Relaxed structures from a DFT study of interstitial O at the coincidence interface of Pnma NiSi(010) with Ta-terminated WC-type TaN(0001)

They can include metastable forms and reference structures, such as a clean host or a free molecule. Learned potentials proposed many of the starting structures, and made any amorphous part.

A periodic cell (N57Ni72OSi72Ta76), relaxed in r2SCAN with the first 58 atoms held:
278
Lattice="5.1101 5.5699 0 -15.3303 11.1397 0 -0.7997 1.3897 23.2833" pbc="T T T"
Ni -5.706 10.782 0.133
Si 3.203 4.311 0.188
Ni 1.537 6.147 0.25
Si -11.714 9.911 0.244
Ni -13.407 11.469 0.21
Si -9.02 13.521 0.212
Ni -1.057 0.913 0.331
Si 0.641 2.353 0.281
Si -1.726 4.547 0.31
Si -9.802 7.371 0.289
Si -7.123 8.72 0.261
Ni -8.191 11.133 0.304
Ni -10.764 12.067 0.304
Ni -5.947 6.6 0.428
Ni -0.877 6.773 0.406
Si -4.217 8.342 0.368
Si -1.801 9.191 0.352
Ni -3.2 11.145 0.428
Ni -3.438 6.082 0.469
Si 0.846 8.458 0.471
N -1.903 2.437 19.924
N 2.139 5.364 19.903
N 0.242 7.666 19.917
N -12.416 11.509 19.925
N -9.488 11.824 19.906
N -6.497 12.125 19.926
N -14.309 13.854 19.919
N -11.359 14.149 19.904
N -8.415 14.457 19.9
N -10.294 16.795 19.917
N -3.801 4.75 19.964
N -0.84 5.051 19.951
N -5.695 7.109 19.98
N -2.747 7.384 19.996
N -10.554 9.184 19.959
N -7.588 9.476 19.951
N -4.634 9.766 19.971
N -1.7 10.045 20.001
N -3.565 12.411 19.983
Ta 1.862 7.042 21.324
Ta -7.904 11.197 21.326
Ta -9.766 13.466 21.331
Ta -0.34 1.745 21.382
Ta 0.819 4.392 21.363
Ta -4.139 6.348 21.449
Ta -1.116 6.737 21.421
Ta -5.986 8.781 21.414
Ta -0.087 9.301 21.376
Ta -4.951 11.445 21.409
Ta -12.706 13.131 21.354
Ta -6.839 13.784 21.362
Ta -11.604 15.769 21.408
Ta -8.736 16.132 21.385
Ta -2.147 4.115 21.474
Ta -7.13 6.185 21.466
Ta -8.928 8.512 21.467
Ta -3.072 9.076 21.471
Ta -10.824 10.837 21.452
Ni -10.798 14.216 1.74
Si -9.957 16.368 1.746
Si -7.117 12.449 1.802
Si -12.505 12.71 1.826
Ni -0.782 3.142 1.945
Ni 1.774 3.712 1.894
Si 0.137 5.337 1.926
Si 2.616 7.213 1.95
Si -9.841 10.743 1.911
Ni -8.215 14.822 1.858
Ni -10.762 8.615 1.968
Ni -3.255 3.893 2.146
Si -4.983 5.376 2.098
Si -7.454 6.952 2.124
Ni -5.75 8.595 2.126
Si -2.36 7.152 2.156
Ni -0.658 8.695 2.221
Ni -8.22 9.197 2.197
Si -4.843 10.78 2.182
Ni -3.187 9.298 2.257
Si 3.487 4.311 3.436
Ni -0.768 0.931 3.454
Si 0.921 2.423 3.533
Ni -13.493 11.386 3.498
Ni -10.897 12.089 3.478
Si -9.205 13.583 3.487
Ni 1.789 5.857 3.605
Si -11.78 9.894 3.564
Ni -8.337 11.4 3.619
Si -1.602 4.407 3.698
Ni -0.743 6.565 3.745
Si -9.279 7.969 3.726
Ni -3.321 5.878 3.806
Si 0.944 8.069 3.773
Si -6.682 9.841 3.803
Ni -5.838 12.05 3.761
Ni -5.87 6.528 3.877
Si -4.21 8.051 3.859
Si -1.596 9.922 3.871
Ni -3.306 11.375 3.861
Si -12.527 12.667 5.139
Ni -10.858 14.188 5.12
Si -10.002 16.372 5.123
Ni -0.625 3.068 5.236
Ni 1.924 3.717 5.181
Si 2.806 7.124 5.234
Si -10.001 10.806 5.207
Ni -8.307 14.864 5.197
Si 0.262 5.26 5.323
Ni -10.886 8.615 5.315
Si -7.459 12.678 5.301
Ni -3.186 3.755 5.403
Ni -8.337 9.273 5.369
Si -4.894 5.251 5.503
Si -7.471 7.098 5.517
Si -2.322 7.136 5.454
Ni -0.634 8.639 5.494
Ni -3.22 9.289 5.529
Si -4.929 10.782 5.482
Ni -5.782 8.611 5.559
Ni -0.699 0.95 6.803
Ni -13.492 11.41 6.811
Si -9.296 13.611 6.839
Si -11.807 15.398 6.835
Si 0.965 2.479 6.882
Si -1.52 4.386 6.942
Ni 1.904 5.832 6.92
Si -11.8 9.886 6.944
Ni -8.475 11.403 6.933
Ni -10.968 12.079 6.856
Ni -0.642 6.532 7.048
Si -9.371 7.996 7.04
Ni -3.253 5.83 7.094
Si 1.043 8.034 7.097
Ni -5.94 12.076 7.083
Ni -5.857 6.503 7.192
Si -4.162 8.024 7.236
Si -6.837 9.87 7.164
Si -1.614 9.862 7.217
Ni -3.328 11.358 7.152
Si -10.046 16.345 8.365
Ni 1.998 3.683 8.548
Si -12.506 12.605 8.529
Ni -10.819 14.145 8.518
Ni -8.315 14.897 8.483
Ni -0.574 3.204 8.568
Si 2.975 7.008 8.586
Si -10.032 10.883 8.601
Si -7.65 12.709 8.617
Ni -3.053 3.741 8.692
Si 0.476 5.328 8.733
Si -2.214 7.011 8.729
Ni -8.465 9.18 8.691
Si -4.838 5.213 8.801
Si -7.524 7.085 8.834
Ni -11.014 8.618 8.768
Ni -5.843 8.62 8.813
Ni -0.513 8.574 8.795
Si -4.962 10.869 8.753
Ni -3.216 9.278 8.898
Si 0.836 2.3 9.961
Ni -13.671 11.344 10.046
Si -1.251 4.684 10.439
Ni 2.301 5.556 10.43
Ni -3.273 5.657 10.424
Ni -5.867 6.53 10.44
Ni -11.136 12.124 10.367
Si -9.459 14.679 10.444
Si -9.76 7.662 10.501
Si -12.031 9.887 10.509
Ni -6.491 11.965 10.507
Si -11.928 14.552 10.458
Ni -1.797 2.402 10.607
Ni 0.106 6.602 10.551
Si -4.234 7.955 10.595
Si -7.313 9.694 10.612
Si -1.46 9.987 10.619
Ni -3.207 11.494 10.577
Si -8.82 12.162 10.638
Si -10.813 17.068 10.598
Si 1.103 8.722 10.658
Ni -9.712 9.943 10.694
Ni -2.023 7.844 10.774
Ni -5.052 9.975 10.761
O 0.985 2.798 11.579
Ta -2.296 4.086 12.746
Ta 0.726 4.462 12.733
Ta 1.792 7.016 12.703
Ta -13.787 10.525 12.666
Ta -12.703 13.189 12.675
Ta -9.74 13.478 12.714
Ta -6.701 13.8 12.663
Ta -11.648 15.839 12.746
Ta -0.37 1.768 12.804
Ta -7.025 6.119 12.79
Ta -4.096 6.434 12.781
Ta -1.186 6.655 12.781
Ta -8.813 8.509 12.773
Ta -5.96 8.752 12.773
Ta -3.064 9.162 12.756
Ta -0.119 9.351 12.786
Ta -10.795 10.9 12.768
Ta -7.827 11.162 12.78
Ta -4.899 11.483 12.77
N -1.947 2.417 14.2
N 1.015 2.742 14.197
N -3.852 4.772 14.241
N -0.876 5.049 14.214
N 2.082 5.367 14.18
N -8.634 6.835 14.238
N -5.685 7.112 14.249
N -2.763 7.424 14.22
N 0.188 7.685 14.204
N -10.503 9.189 14.182
N -7.534 9.476 14.237
N -4.639 9.778 14.222
N -1.693 10.057 14.25
N -12.418 11.518 14.158
N -9.433 11.822 14.211
N -6.474 12.129 14.205
N -11.364 14.152 14.161
N -8.36 14.466 14.153
N -10.282 16.804 14.189
Ta -0.332 1.745 15.628
Ta -2.223 4.083 15.636
Ta 0.74 4.385 15.618
Ta -1.149 6.722 15.646
Ta 1.814 7.019 15.618
Ta -8.921 8.499 15.645
Ta -10.808 10.841 15.619
Ta -7.842 11.142 15.636
Ta -4.89 11.432 15.65
Ta -12.7 13.178 15.595
Ta -9.731 13.482 15.602
Ta -6.767 13.782 15.601
Ta -11.627 15.816 15.61
Ta -8.661 16.117 15.592
Ta -7.051 6.147 15.673
Ta -4.099 6.433 15.664
Ta -5.969 8.787 15.66
Ta -3.026 9.075 15.66
Ta -0.071 9.359 15.654
N -12.425 11.518 17.046
N -11.35 14.156 17.039
N -8.387 14.459 17.038
N -1.939 2.431 17.065
N -3.825 4.767 17.097
N -0.868 5.061 17.079
N 2.098 5.357 17.052
N -5.702 7.118 17.112
N -2.752 7.41 17.106
N 0.207 7.701 17.079
N -10.54 9.182 17.066
N -7.579 9.473 17.087
N -4.623 9.762 17.102
N -1.675 10.048 17.112
N -9.465 11.818 17.056
N -6.501 12.121 17.069
N -3.546 12.407 17.102
N -14.305 13.864 17.051
N -10.272 16.791 17.051
Ta -0.326 1.746 18.499
Ta -2.207 4.086 18.534
Ta 0.754 4.38 18.502
Ta -1.137 6.719 18.533
Ta 1.831 7.019 18.492
Ta -8.933 8.498 18.541
Ta -5.977 8.781 18.544
Ta -0.061 9.356 18.534
Ta -10.821 10.836 18.514
Ta -7.859 11.134 18.502
Ta -4.899 11.427 18.535
Ta -12.701 13.178 18.486
Ta -9.746 13.477 18.478
Ta -6.783 13.778 18.502
Ta -11.624 15.816 18.494
Ta -8.666 16.112 18.492
Ta -7.055 6.141 18.563
Ta -4.095 6.426 18.557
Ta -3.02 9.067 18.562

A periodic cell (N57Ni72OSi72Ta76), relaxed in r2SCAN with the first 58 atoms held:
278
Lattice="5.1101 5.5699 0 -15.3303 11.1397 0 -0.7997 1.3897 23.2833" pbc="T T T"
Ni -5.706 10.782 0.133
Si 3.203 4.311 0.188
Ni 1.537 6.147 0.25
Si -11.714 9.911 0.244
Ni -13.407 11.469 0.21
Si -9.02 13.521 0.212
Ni -1.057 0.913 0.331
Si 0.641 2.353 0.281
Si -1.726 4.547 0.31
Si -9.802 7.371 0.289
Si -7.123 8.72 0.261
Ni -8.191 11.133 0.304
Ni -10.764 12.067 0.304
Ni -5.947 6.6 0.428
Ni -0.877 6.773 0.406
Si -4.217 8.342 0.368
Si -1.801 9.191 0.352
Ni -3.2 11.145 0.428
Ni -3.438 6.082 0.469
Si 0.846 8.458 0.471
N -1.903 2.437 19.924
N 2.139 5.364 19.903
N 0.242 7.666 19.917
N -12.416 11.509 19.925
N -9.488 11.824 19.906
N -6.497 12.125 19.926
N -14.309 13.854 19.919
N -11.359 14.149 19.904
N -8.415 14.457 19.9
N -10.294 16.795 19.917
N -3.801 4.75 19.964
N -0.84 5.051 19.951
N -5.695 7.109 19.98
N -2.747 7.384 19.996
N -10.554 9.184 19.959
N -7.588 9.476 19.951
N -4.634 9.766 19.971
N -1.7 10.045 20.001
N -3.565 12.411 19.983
Ta 1.862 7.042 21.324
Ta -7.904 11.197 21.326
Ta -9.766 13.466 21.331
Ta -0.34 1.745 21.382
Ta 0.819 4.392 21.363
Ta -4.139 6.348 21.449
Ta -1.116 6.737 21.421
Ta -5.986 8.781 21.414
Ta -0.087 9.301 21.376
Ta -4.951 11.445 21.409
Ta -12.706 13.131 21.354
Ta -6.839 13.784 21.362
Ta -11.604 15.769 21.408
Ta -8.736 16.132 21.385
Ta -2.147 4.115 21.474
Ta -7.13 6.185 21.466
Ta -8.928 8.512 21.467
Ta -3.072 9.076 21.471
Ta -10.824 10.837 21.452
Ni -10.812 14.224 1.744
Si -9.967 16.373 1.746
Si -7.174 12.481 1.823
Si -12.517 12.717 1.824
Ni -0.793 3.15 1.947
Ni 1.764 3.72 1.896
Si 0.13 5.347 1.935
Si -9.858 10.759 1.922
Ni -8.228 14.829 1.859
Si 2.603 7.215 1.955
Ni -10.779 8.624 1.971
Ni -3.269 3.901 2.148
Si -4.988 5.392 2.105
Si -7.468 6.972 2.12
Ni -5.765 8.624 2.125
Si -2.375 7.167 2.155
Ni -0.671 8.709 2.225
Ni -8.237 9.215 2.19
Si -4.857 10.81 2.188
Ni -3.202 9.318 2.258
Ni -0.783 0.943 3.444
Si 3.466 4.319 3.448
Si 0.905 2.438 3.538
Ni -13.514 11.4 3.497
Ni -10.926 12.108 3.488
Si -9.238 13.612 3.5
Ni 1.766 5.867 3.626
Si -11.806 9.91 3.569
Ni -8.373 11.427 3.637
Si -1.628 4.419 3.702
Si -9.307 8.01 3.736
Ni -3.341 5.901 3.812
Ni -0.768 6.576 3.756
Si 0.918 8.081 3.779
Si -6.713 9.881 3.794
Ni -5.87 12.091 3.758
Ni -5.891 6.562 3.873
Si -4.231 8.078 3.856
Si -1.614 9.958 3.863
Ni -3.329 11.414 3.86
Ni -10.892 14.209 5.146
Si -10.035 16.398 5.129
Ni -0.648 3.079 5.242
Ni 1.902 3.724 5.197
Si 2.796 7.156 5.217
Si -10.05 10.853 5.237
Si -12.558 12.673 5.155
Ni -8.348 14.892 5.216
Si 0.214 5.252 5.334
Ni -10.928 8.658 5.328
Si -7.506 12.722 5.311
Ni -3.221 3.776 5.401
Ni -8.378 9.325 5.379
Si -4.918 5.295 5.511
Si -7.5 7.152 5.508
Si -2.359 7.17 5.46
Ni -5.818 8.666 5.545
Ni -0.669 8.679 5.494
Ni -3.25 9.339 5.511
Si -4.966 10.835 5.48
Ni -0.737 0.95 6.823
Ni -13.555 11.423 6.84
Si 0.944 2.457 6.879
Ni 1.892 5.844 6.856
Ni -8.52 11.47 6.948
Ni -11.027 12.123 6.892
Si -9.362 13.681 6.894
Si -11.808 15.413 6.873
Si -1.603 4.333 7.002
Ni -0.703 6.555 7.033
Si -9.421 8.056 7.046
Si -11.874 9.915 6.969
Ni -3.294 5.862 7.108
Si 0.975 8.086 7.106
Si -6.865 9.943 7.147
Ni -3.375 11.425 7.133
Ni -5.986 12.143 7.087
Ni -5.889 6.575 7.198
Si -4.216 8.107 7.21
Si -1.639 9.967 7.186
Si 0.396 5.154 8.446
Ni 1.973 3.646 8.539
Si 2.866 7.045 8.542
Si -10.099 16.462 8.505
Ni -0.562 3.057 8.579
Si -2.313 7.226 8.636
Si -10.084 10.943 8.615
Si -12.593 12.588 8.598
Si -7.694 12.77 8.639
Ni -10.891 14.189 8.613
Ni -8.402 14.982 8.58
Ni -8.5 9.276 8.65
Ni -3.129 3.725 8.754
Si -7.598 7.173 8.803
Ni -11.087 8.696 8.793
Ni -5.886 8.694 8.796
Ni -0.568 8.752 8.804
Si -5.007 10.952 8.764
Si -4.833 5.336 8.865
Ni -3.253 9.385 8.88
Ni -0.587 6.426 9.862
Ni 1.897 5.675 10.344
Ni -2.995 5.822 10.271
Ni -13.756 11.51 10.281
Si 0.825 2.609 10.449
Ni -5.975 6.721 10.431
Ni -11.136 12.158 10.387
Si -0.941 4.402 10.547
Si 4.216 5.968 10.547
Si -9.875 7.728 10.531
Si 0.83 7.95 10.523
Si -12.096 9.984 10.536
Ni -6.532 11.971 10.524
Si -12.162 14.618 10.492
Si -9.595 14.752 10.541
Ni -1.974 2.4 10.606
Si -4.213 7.989 10.579
Si -7.334 9.696 10.597
Si -1.562 10.175 10.589
Ni -3.296 11.635 10.595
Ni -9.738 9.975 10.691
Si -8.843 12.193 10.654
Ni -1.992 8.042 10.787
Ni -5.065 9.997 10.759
O -3.806 4.771 11.67
Ta -12.713 13.143 12.638
Ta -0.314 1.699 12.721
Ta 0.752 4.341 12.685
Ta -1.058 6.665 12.665
Ta 1.844 6.972 12.73
Ta -13.732 10.479 12.727
Ta -6.699 13.789 12.68
Ta -11.639 15.788 12.72
Ta -2.226 4.062 12.787
Ta -7.014 6.133 12.79
Ta -4.063 6.432 12.777
Ta -8.807 8.5 12.767
Ta -5.949 8.759 12.768
Ta -3.056 9.181 12.756
Ta -0.085 9.34 12.779
Ta -10.774 10.896 12.781
Ta -7.824 11.149 12.781
Ta -4.895 11.486 12.784
Ta -9.727 13.457 12.763
N -1.919 2.404 14.192
N 1.042 2.706 14.166
N -3.817 4.765 14.245
N -0.846 5.031 14.185
N 2.12 5.327 14.188
N -8.62 6.829 14.242
N -5.651 7.112 14.242
N -2.736 7.415 14.193
N 0.221 7.678 14.183
N -10.493 9.173 14.188
N -7.522 9.469 14.237
N -4.623 9.777 14.224
N -1.655 10.044 14.236
N -12.402 11.494 14.181
N -9.422 11.802 14.232
N -6.47 12.122 14.211
N -11.341 14.129 14.167
N -8.339 14.433 14.193
N -10.246 16.765 14.172
Ta -0.313 1.727 15.604
Ta -2.197 4.072 15.638
Ta 0.761 4.365 15.6
Ta -1.127 6.712 15.613
Ta 1.836 7.004 15.612
Ta -8.905 8.489 15.647
Ta -0.053 9.35 15.648
Ta -10.796 10.827 15.632
Ta -7.829 11.129 15.642
Ta -12.686 13.164 15.589
Ta -9.721 13.465 15.619
Ta -6.754 13.768 15.614
Ta -11.611 15.8 15.602
Ta -8.647 16.1 15.609
Ta -7.029 6.139 15.667
Ta -4.075 6.429 15.658
Ta -5.951 8.78 15.658
Ta -3.003 9.065 15.651
Ta -4.874 11.424 15.654
N 2.108 5.346 17.045
N -14.298 13.853 17.042
N -11.344 14.147 17.041
N -10.264 16.783 17.047
N -1.923 2.418 17.06
N -3.811 4.761 17.092
N -0.851 5.058 17.068
N -5.688 7.112 17.11
N -2.733 7.403 17.096
N 0.219 7.69 17.069
N -10.529 9.173 17.074
N -7.567 9.464 17.09
N -4.609 9.755 17.101
N -1.66 10.042 17.108
N -12.415 11.51 17.052
N -9.455 11.806 17.067
N -6.49 12.111 17.075
N -3.532 12.4 17.103
N -8.377 14.448 17.052
Ta -0.32 1.742 18.492
Ta -2.199 4.082 18.53
Ta 0.76 4.375 18.495
Ta -1.128 6.714 18.523
Ta 1.838 7.014 18.488
Ta -8.927 8.493 18.542
Ta -5.969 8.777 18.543
Ta -0.051 9.351 18.529
Ta -10.816 10.831 18.519
Ta -7.853 11.129 18.505
Ta -4.892 11.422 18.536
Ta -12.698 13.174 18.485
Ta -9.742 13.473 18.483
Ta -6.777 13.773 18.507
Ta -11.62 15.812 18.491
Ta -8.662 16.108 18.496
Ta -7.046 6.137 18.56
Ta -4.085 6.422 18.552
Ta -3.011 9.063 18.558

A periodic cell (N57Ni72OSi72Ta76), relaxed in r2SCAN with the first 58 atoms held:
278
Lattice="5.1101 5.5699 0 -15.3303 11.1397 0 -0.7997 1.3897 23.2833" pbc="T T T"
Ni -5.706 10.782 0.133
Si 3.203 4.311 0.188
Ni 1.537 6.147 0.25
Si -11.714 9.911 0.244
Ni -13.407 11.469 0.21
Si -9.02 13.521 0.212
Ni -1.057 0.913 0.331
Si 0.641 2.353 0.281
Si -1.726 4.547 0.31
Si -9.802 7.371 0.289
Si -7.123 8.72 0.261
Ni -8.191 11.133 0.304
Ni -10.764 12.067 0.304
Ni -5.947 6.6 0.428
Ni -0.877 6.773 0.406
Si -4.217 8.342 0.368
Si -1.801 9.191 0.352
Ni -3.2 11.145 0.428
Ni -3.438 6.082 0.469
Si 0.846 8.458 0.471
N -1.903 2.437 19.924
N 2.139 5.364 19.903
N 0.242 7.666 19.917
N -12.416 11.509 19.925
N -9.488 11.824 19.906
N -6.497 12.125 19.926
N -14.309 13.854 19.919
N -11.359 14.149 19.904
N -8.415 14.457 19.9
N -10.294 16.795 19.917
N -3.801 4.75 19.964
N -0.84 5.051 19.951
N -5.695 7.109 19.98
N -2.747 7.384 19.996
N -10.554 9.184 19.959
N -7.588 9.476 19.951
N -4.634 9.766 19.971
N -1.7 10.045 20.001
N -3.565 12.411 19.983
Ta 1.862 7.042 21.324
Ta -7.904 11.197 21.326
Ta -9.766 13.466 21.331
Ta -0.34 1.745 21.382
Ta 0.819 4.392 21.363
Ta -4.139 6.348 21.449
Ta -1.116 6.737 21.421
Ta -5.986 8.781 21.414
Ta -0.087 9.301 21.376
Ta -4.951 11.445 21.409
Ta -12.706 13.131 21.354
Ta -6.839 13.784 21.362
Ta -11.604 15.769 21.408
Ta -8.736 16.132 21.385
Ta -2.147 4.115 21.474
Ta -7.13 6.185 21.466
Ta -8.928 8.512 21.467
Ta -3.072 9.076 21.471
Ta -10.824 10.837 21.452
Ni -10.81 14.222 1.745
Si -7.17 12.478 1.822
Si -12.513 12.711 1.829
Si -9.965 16.374 1.753
Ni -0.786 3.145 1.944
Ni 1.771 3.715 1.896
Si 0.132 5.339 1.926
Si 2.614 7.216 1.947
Si -9.859 10.761 1.924
Ni -8.228 14.828 1.863
Ni -10.782 8.625 1.971
Ni -3.262 3.896 2.145
Si -4.99 5.382 2.099
Si -7.472 6.971 2.116
Ni -5.769 8.619 2.124
Si -2.371 7.166 2.151
Ni -0.667 8.703 2.224
Ni -8.241 9.213 2.189
Si -4.865 10.803 2.187
Ni -3.207 9.314 2.252
Ni -0.778 0.938 3.456
Si 0.911 2.437 3.542
Si 3.477 4.313 3.451
Ni -13.513 11.401 3.512
Ni -10.923 12.107 3.497
Si -9.24 13.615 3.509
Ni 1.778 5.862 3.6
Si -11.805 9.908 3.575
Ni -8.373 11.427 3.638
Si -1.616 4.411 3.696
Ni -0.759 6.57 3.745
Si -9.311 8.004 3.732
Ni -3.337 5.89 3.793
Si -4.235 8.065 3.846
Si 0.935 8.07 3.769
Si -6.717 9.873 3.795
Ni -3.336 11.406 3.849
Ni -5.872 12.084 3.76
Ni -5.895 6.552 3.868
Si -1.623 9.952 3.852
Si -10.032 16.396 5.146
Ni -0.64 3.07 5.237
Ni 1.912 3.731 5.199
Si 2.791 7.126 5.236
Si -10.044 10.846 5.238
Si -12.555 12.684 5.166
Ni -10.889 14.213 5.164
Ni -8.343 14.89 5.229
Si 0.246 5.256 5.314
Ni -10.924 8.65 5.332
Si -7.499 12.712 5.317
Ni -3.208 3.766 5.397
Si -2.361 7.164 5.431
Ni -8.376 9.313 5.375
Si -4.913 5.269 5.483
Si -7.514 7.141 5.495
Ni -5.817 8.649 5.543
Ni -0.667 8.66 5.463
Ni -3.258 9.321 5.5
Si -4.969 10.817 5.475
Ni -0.728 0.971 6.823
Ni -13.534 11.442 6.845
Si 0.942 2.513 6.917
Si -1.532 4.379 6.936
Ni 1.859 5.843 6.928
Ni -8.512 11.443 6.948
Ni -11.016 12.118 6.905
Si -9.348 13.659 6.896
Si -11.843 15.421 6.896
Ni -0.687 6.545 7.003
Si -9.41 8.032 7.046
Si -11.85 9.914 6.974
Ni -3.278 5.856 7.074
Ni -5.906 6.552 7.138
Si 0.988 8.027 7.051
Ni -3.374 11.4 7.13
Ni -5.977 12.114 7.088
Si -4.202 8.064 7.211
Si -6.869 9.908 7.157
Si -1.67 9.908 7.164
Si -10.057 16.434 8.446
Ni -8.366 14.953 8.549
Ni -0.564 3.19 8.598
Ni 1.917 3.726 8.607
Ni -3.117 3.754 8.598
Si 2.93 7.031 8.583
Si -10.068 10.906 8.618
Si -12.599 12.659 8.58
Si -7.683 12.747 8.632
Ni -10.885 14.202 8.604
Si -4.936 5.244 8.727
Si -2.25 7.105 8.665
Ni -0.58 8.646 8.723
Ni -8.49 9.214 8.683
Si -4.993 10.906 8.749
Si 0.473 5.497 8.79
Si -7.555 7.112 8.817
Ni -11.06 8.653 8.795
Ni -5.88 8.652 8.8
Ni -3.254 9.32 8.883
Si -1.453 4.655 10.046
Ni -13.702 11.482 10.196
Ni -3.349 5.753 10.259
Si 0.812 2.542 10.44
Ni -5.89 6.55 10.42
Ni -11.128 12.149 10.367
Ni 2.193 5.603 10.45
Si -9.792 7.675 10.505
Si -12.077 9.955 10.527
Ni -6.514 11.982 10.512
Si -12.128 14.579 10.508
Si -9.539 14.724 10.505
Ni -1.836 2.405 10.608
Si 4.423 5.968 10.575
Ni 0.244 7.068 10.591
Si -4.267 7.991 10.582
Si -7.333 9.707 10.607
Si -1.499 10.001 10.608
Ni -3.222 11.532 10.582
Si -8.838 12.168 10.646
Si -3.883 3.456 10.679
Ni -9.736 9.942 10.7
Ni -2.06 7.846 10.761
Ni -5.072 10.003 10.754
O -0.807 5.012 11.603
Ta -12.698 13.149 12.647
Ta 0.801 4.369 12.719
Ta -4.074 6.43 12.74
Ta 1.842 7.008 12.702
Ta -13.755 10.498 12.706
Ta -9.724 13.462 12.743
Ta -6.695 13.795 12.668
Ta -11.613 15.807 12.74
Ta -0.313 1.727 12.757
Ta -2.25 4.071 12.773
Ta -7.019 6.11 12.787
Ta -1.128 6.688 12.809
Ta -8.808 8.501 12.771
Ta -5.956 8.746 12.767
Ta -3.064 9.151 12.751
Ta -0.119 9.318 12.77
Ta -10.784 10.898 12.774
Ta -7.823 11.157 12.783
Ta -4.894 11.479 12.773
N -1.928 2.421 14.191
N 1.05 2.722 14.175
N -3.825 4.756 14.212
N -0.844 5.038 14.22
N 2.118 5.351 14.171
N -8.623 6.827 14.236
N -5.669 7.103 14.235
N -2.745 7.413 14.208
N 0.211 7.673 14.212
N -10.494 9.178 14.184
N -7.526 9.469 14.236
N -4.63 9.771 14.22
N -1.677 10.05 14.242
N -12.405 11.498 14.177
N -9.423 11.808 14.223
N -6.466 12.123 14.206
N -11.34 14.136 14.169
N -8.343 14.445 14.176
N -10.249 16.778 14.194
Ta -0.313 1.736 15.614
Ta -2.206 4.075 15.64
Ta 0.763 4.37 15.61
Ta -4.083 6.423 15.647
Ta 1.833 7.01 15.613
Ta -8.909 8.49 15.645
Ta -0.056 9.353 15.648
Ta -10.797 10.83 15.627
Ta -7.83 11.132 15.639
Ta -4.879 11.423 15.65
Ta -12.684 13.168 15.594
Ta -9.72 13.469 15.614
Ta -6.756 13.771 15.607
Ta -11.609 15.806 15.608
Ta -8.648 16.105 15.607
Ta -7.037 6.139 15.667
Ta -1.134 6.716 15.65
Ta -5.957 8.778 15.656
Ta -3.012 9.067 15.655
N 2.109 5.351 17.049
N -14.296 13.856 17.048
N -11.342 14.149 17.042
N -8.377 14.451 17.048
N -1.925 2.423 17.062
N -3.815 4.763 17.091
N -0.854 5.055 17.076
N -5.691 7.111 17.105
N -2.744 7.403 17.101
N 0.22 7.696 17.078
N -10.531 9.175 17.07
N -7.57 9.465 17.088
N -4.614 9.755 17.099
N -1.665 10.042 17.107
N -12.415 11.512 17.051
N -9.456 11.809 17.063
N -6.491 12.112 17.072
N -3.536 12.4 17.101
N -10.263 16.787 17.05
Ta -0.321 1.743 18.496
Ta -2.201 4.083 18.532
Ta 0.76 4.377 18.499
Ta -1.131 6.716 18.532
Ta 1.837 7.016 18.491
Ta -8.928 8.494 18.541
Ta -5.971 8.777 18.542
Ta -0.054 9.353 18.531
Ta -10.816 10.831 18.517
Ta -7.854 11.13 18.503
Ta -4.894 11.423 18.535
Ta -12.697 13.175 18.486
Ta -9.742 13.474 18.482
Ta -6.778 13.774 18.505
Ta -11.619 15.813 18.493
Ta -8.661 16.109 18.496
Ta -7.049 6.137 18.56
Ta -4.089 6.423 18.552
Ta -3.014 9.063 18.559
